Relaxed structures from a DFT study of Cl on O's site in amorphous In-Ga oxide (In:Ga = 1:5)

They can include metastable forms and reference structures, such as a clean host or a free molecule. Learned potentials proposed many of the starting structures, and made any amorphous part.

A periodic cell (Ga60In12O108), relaxed in r2SCAN:
180
Lattice="13.0556 0 0 0 13.0556 0 0 0 13.0556" pbc="T T T"
Ga 9.865 9.937 0.035
O 1.653 11.506 0.001
O 7.948 1.008 0.103
O 0.111 7.131 0.073
In 7.916 7.687 0.155
O 9.4 11.706 0.197
O 11.668 5.044 0.335
Ga 0.396 4.634 0.64
O 9.6 6.503 0.733
O 0.274 2.757 0.751
Ga 11.429 6.912 0.8
In 2.021 7.654 0.759
Ga 4.539 9.179 0.838
O 5.845 3.249 0.851
O 4.62 0.531 0.955
Ga 4.218 2.312 0.994
O 2.168 5.466 0.96
O 11.157 8.827 0.961
Ga 5.566 5.043 1.121
O 7.173 5.816 1.074
O 9.275 3.648 1.318
O 8.462 9.338 1.295
O 3.857 10.824 1.396
O 6.608 12.005 1.435
O 12.68 11.243 1.555
O 10.242 0.61 1.71
Ga 1.803 10.963 1.76
Ga 8.707 5.293 1.871
O 3.746 8.014 2.036
Ga 4.912 12.171 2.137
O 1.154 9.179 2.184
Ga 12.276 9.565 2.175
In 8.595 12.062 2.179
O 0.124 0.609 2.336
O 3.139 2.927 2.289
Ga 11.642 12.604 2.516
Ga 0.213 2.461 2.621
Ga 2.751 4.698 2.553
O 4.572 5.449 2.61
O 11.888 6.728 2.641
O 0.6 4.448 2.672
O 6.52 7.876 2.814
In 9.469 2.206 2.872
Ga 7.883 9.029 3.026
O 10.407 11.201 2.992
Ga 4.929 7.18 3.236
O 2.092 11.842 3.332
O 11.53 2.729 3.397
O 7.829 3.427 3.588
O 9.153 5.837 3.57
O 8.432 0.552 3.731
O 7.742 10.749 3.654
Ga 10.487 7.118 3.797
O 9.494 8.634 3.928
O 4.846 11.892 3.942
Ga 0.929 0.136 4.035
Ga 12.966 5.666 3.955
O 12.167 9.362 4.023
O 1.43 1.954 4.073
O 1.399 6.79 4.276
O 4.855 2.074 4.356
O 2.836 4.49 4.421
O 12.219 12.614 4.447
Ga 3.133 2.612 4.464
Ga 10.479 10.143 4.527
In 1.068 8.844 4.554
Ga 6.345 2.983 4.663
Ga 6.319 11.028 4.749
Ga 8.477 4.716 4.878
Ga 3.257 11.565 4.946
O 4.204 7.156 5.032
O 11.586 6.407 5.099
O 2.872 9.704 5.1
Ga 11.694 3.097 5.176
O 5.987 9.339 5.208
O 6.452 4.762 5.257
Ga 2.758 6.06 5.329
O 9.871 3.463 5.404
Ga 8.173 0.439 5.516
O 0.032 4.292 5.468
O 1.941 12.735 5.637
Ga 4.398 8.874 5.827
O 6.98 12.19 6.016
Ga 11.339 12.875 6.05
O 7.412 2.117 6.079
O 10.394 11.143 6.076
O 12.274 1.663 6.219
O 9.738 0.785 6.456
O 2.729 2.687 6.456
O 0.36 8.353 6.548
O 10.316 8.561 6.493
O 8.483 5.546 6.571
Ga 11.819 7.466 6.589
O 4.288 11.513 6.588
Ga 1.327 3.857 6.718
Ga 9.392 2.638 7.017
Ga 6.671 5.304 7
O 2.233 5.495 7.016
Ga 1.286 12.374 7.28
O 5.09 1.196 7.367
O 12.518 12.303 7.449
Ga 5.751 12.511 7.404
O 4.485 8.962 7.672
Ga 10.308 10.088 7.692
In 9.05 7.164 7.754
Ga 3.406 1.71 7.857
Ga 6.731 2.071 7.89
O 5.846 3.89 7.898
O 1.914 10.769 7.883
Ga 12.238 2.197 7.969
O 10.781 3.295 8.035
O 11.168 6.565 8.02
O 6.656 6.854 8.004
Ga 3.731 10.602 8.28
O 7.269 0.277 8.409
O 1.969 0.63 8.43
O 0.642 3.277 8.379
In 0.788 9.134 8.46
O 8.34 2.756 8.566
O 9.01 9.077 8.665
Ga 2.214 6.047 8.807
Ga 5.584 8.065 8.846
O 11.813 9.672 8.812
O 10.085 11.729 8.824
O 2.374 7.839 8.869
O 5.103 11.707 8.957
Ga 11.777 12.352 9.197
O 11.648 1.138 9.318
O 3.996 2.391 9.513
Ga 4.93 4.022 9.485
O 9.122 5.841 9.471
Ga 8.612 12.705 9.506
O 0.559 5.744 9.58
Ga 10.993 5.803 9.65
O 3.393 4.975 9.773
O 6.466 9.265 9.934
In 10.057 2.573 10.037
O 3.38 10.126 10.136
Ga 1.321 0.546 10.207
Ga 0.268 3.913 10.205
O 4.566 7.433 10.252
Ga 8.291 9.515 10.273
O 0.217 12.103 10.292
O 11.471 4.199 10.422
Ga 6.009 11.031 10.372
O 7.837 11.333 10.466
Ga 7.85 5.232 10.604
O 0.565 8.72 10.611
Ga 11.742 8.938 10.554
O 6.34 4.104 10.675
Ga 2.926 8.383 10.665
O 9.269 0.77 10.791
O 0.59 2.091 10.944
O 11.526 7.11 10.896
O 2.895 0.15 11.089
Ga 4.074 1.542 11.166
Ga 0.4 6.804 11.253
O 7.237 6.746 11.383
O 5.83 1.217 11.562
O 8.813 3.953 11.608
O 2.267 6.903 11.626
O 11.27 10.267 11.694
O 0.876 4.652 11.833
Ga 5.488 7.102 11.767
O 9.045 8.867 11.768
In 2.967 4.876 11.934
In 3.32 11.262 11.923
O 5.388 11.568 11.992
O 10.774 2.349 12.261
In 7.139 2.741 12.284
O 3.521 2.843 12.369
In 12.781 11.447 12.388
O 11.785 0.142 12.524
Ga 12.549 1.793 12.463
O 3.166 9.089 12.569
Ga 9.821 0.441 12.717
O 4.704 5.733 12.692
Ga 10.285 3.999 12.861
O 5.904 8.476 12.938
Ga 6.312 13.012 12.935
